Relaxed structures from a DFT study of NO adsorbed on a free monolayer of h-BN

They can include metastable forms and reference structures, such as a clean host or a free molecule. Learned potentials proposed many of the starting structures, and made any amorphous part.

A slab (B25N26O, net moment 1 μB), relaxed in r2SCAN+rVV10 with the first atom held:
52
Lattice="12.5026 0 0 -6.2513 10.8276 0 0 0 17" pbc="T T F"
B 0 1.444 5.028
N 1.25 0.722 5.028
N 3.751 0.722 5.025
N 6.251 0.722 5.024
N 8.752 0.722 5.026
N 11.252 0.723 5.029
B 2.501 1.444 5.026
B 5.001 1.444 5.023
B 7.502 1.444 5.024
B 10.002 1.444 5.026
N 0 2.888 5.021
N 2.5 2.888 5.022
N 5.001 2.888 5.021
N 7.502 2.888 5.02
N 10.002 2.888 5.02
B -1.25 3.608 5.016
B 1.25 3.609 5.017
B 3.751 3.61 5.02
B 6.251 3.61 5.019
B 8.752 3.61 5.015
N -1.25 5.054 5.002
N 1.251 5.053 5.008
N 3.751 5.053 5.018
N 6.251 5.053 5.016
N 8.751 5.053 5.003
B -2.503 5.776 5.004
B 0.002 5.776 4.999
B 2.501 5.775 5.014
B 5.001 5.775 5.018
B 7.501 5.775 5.012
N -2.501 7.219 5.006
N 0 7.218 5.006
N 2.501 7.219 5.016
N 5.001 7.219 5.02
N 7.501 7.219 5.016
B -3.751 7.941 5.015
B -1.251 7.941 5.011
B 1.251 7.941 5.015
B 3.751 7.941 5.021
B 6.251 7.941 5.021
N -3.751 9.384 5.022
N -1.25 9.384 5.018
N 1.25 9.384 5.021
N 3.751 9.384 5.025
N 6.251 9.384 5.026
B -5.001 10.106 5.026
B -2.501 10.106 5.022
B 0 10.106 5.022
B 2.501 10.106 5.025
B 5.001 10.106 5.027
N -1.555 5.551 7.851
O -1.003 6.537 8.055

A slab (B25N26O, net moment 1 μB), relaxed in r2SCAN+rVV10 with the first atom held:
52
Lattice="12.5026 0 0 -6.2513 10.8276 0 0 0 17" pbc="T T F"
B 0 1.444 5.028
N 1.25 0.722 5.034
N 3.751 0.722 5.042
N 6.251 0.722 5.045
N 8.752 0.722 5.04
N 11.252 0.722 5.032
B 2.5 1.444 5.038
B 5.001 1.444 5.044
B 7.502 1.444 5.042
B 10.002 1.444 5.033
N 0 2.887 5.02
N 2.5 2.888 5.039
N 5.001 2.888 5.045
N 7.502 2.888 5.04
N 10.002 2.888 5.025
B -1.25 3.607 5.021
B 1.25 3.609 5.033
B 3.751 3.61 5.044
B 6.251 3.61 5.044
B 8.752 3.609 5.031
N -1.251 5.053 5.02
N 1.25 5.053 5.037
N 3.751 5.053 5.046
N 6.251 5.053 5.043
N 8.752 5.054 5.028
B -2.502 5.777 5.018
B 0.001 5.776 5.033
B 2.5 5.775 5.044
B 5.001 5.775 5.045
B 7.501 5.776 5.037
N -2.501 7.219 5.027
N 0 7.219 5.037
N 2.5 7.219 5.045
N 5.001 7.219 5.044
N 7.501 7.219 5.037
B -3.751 7.941 5.034
B -1.25 7.941 5.035
B 1.25 7.941 5.043
B 3.751 7.941 5.045
B 6.251 7.941 5.041
N -3.751 9.384 5.037
N -1.25 9.384 5.04
N 1.25 9.384 5.044
N 3.751 9.384 5.043
N 6.251 9.384 5.038
B -5.001 10.106 5.037
B -2.501 10.106 5.04
B 0 10.106 5.044
B 2.5 10.106 5.043
B 5.001 10.106 5.038
N -1.517 4.561 7.872
O 9.856 4.524 8.079

A slab (B25N26O, net moment 1 μB), relaxed in r2SCAN+rVV10 with the first atom held:
52
Lattice="12.5026 0 0 -6.2513 10.8276 0 0 0 17" pbc="T T F"
B 0 1.444 5.028
N 1.251 0.722 5.019
N 3.751 0.721 5.01
N 6.252 0.722 5.026
N 8.752 0.722 5.034
N 11.253 0.722 5.033
B 2.499 1.446 5.015
B 5.003 1.444 5.022
B 7.502 1.444 5.032
B 10.002 1.444 5.035
N 0 2.887 5.028
N 2.501 2.888 5.014
N 5.001 2.887 5.027
N 7.502 2.887 5.034
N 10.002 2.887 5.035
B -1.25 3.609 5.032
B 1.251 3.609 5.024
B 3.751 3.609 5.025
B 6.252 3.609 5.033
B 8.752 3.609 5.035
N -1.25 5.053 5.031
N 1.251 5.053 5.028
N 3.751 5.053 5.03
N 6.252 5.053 5.035
N 8.752 5.053 5.034
B -2.5 5.774 5.031
B 0.001 5.774 5.029
B 2.501 5.774 5.03
B 5.001 5.774 5.034
B 7.502 5.774 5.034
N -2.5 7.218 5.026
N 0 7.218 5.028
N 2.501 7.218 5.032
N 5.002 7.218 5.035
N 7.502 7.218 5.032
B -3.75 7.939 5.026
B -1.25 7.939 5.024
B 1.251 7.94 5.03
B 3.751 7.94 5.034
B 6.252 7.94 5.033
N -3.75 9.384 5.018
N -1.25 9.384 5.016
N 1.251 9.384 5.03
N 3.751 9.384 5.035
N 6.252 9.384 5.03
B -5.001 10.106 5.023
B -2.499 10.104 5.008
B 0.001 10.106 5.024
B 2.501 10.106 5.033
B 5.002 10.106 5.034
N 3.215 0.734 7.856
O -3.627 10.601 8.074
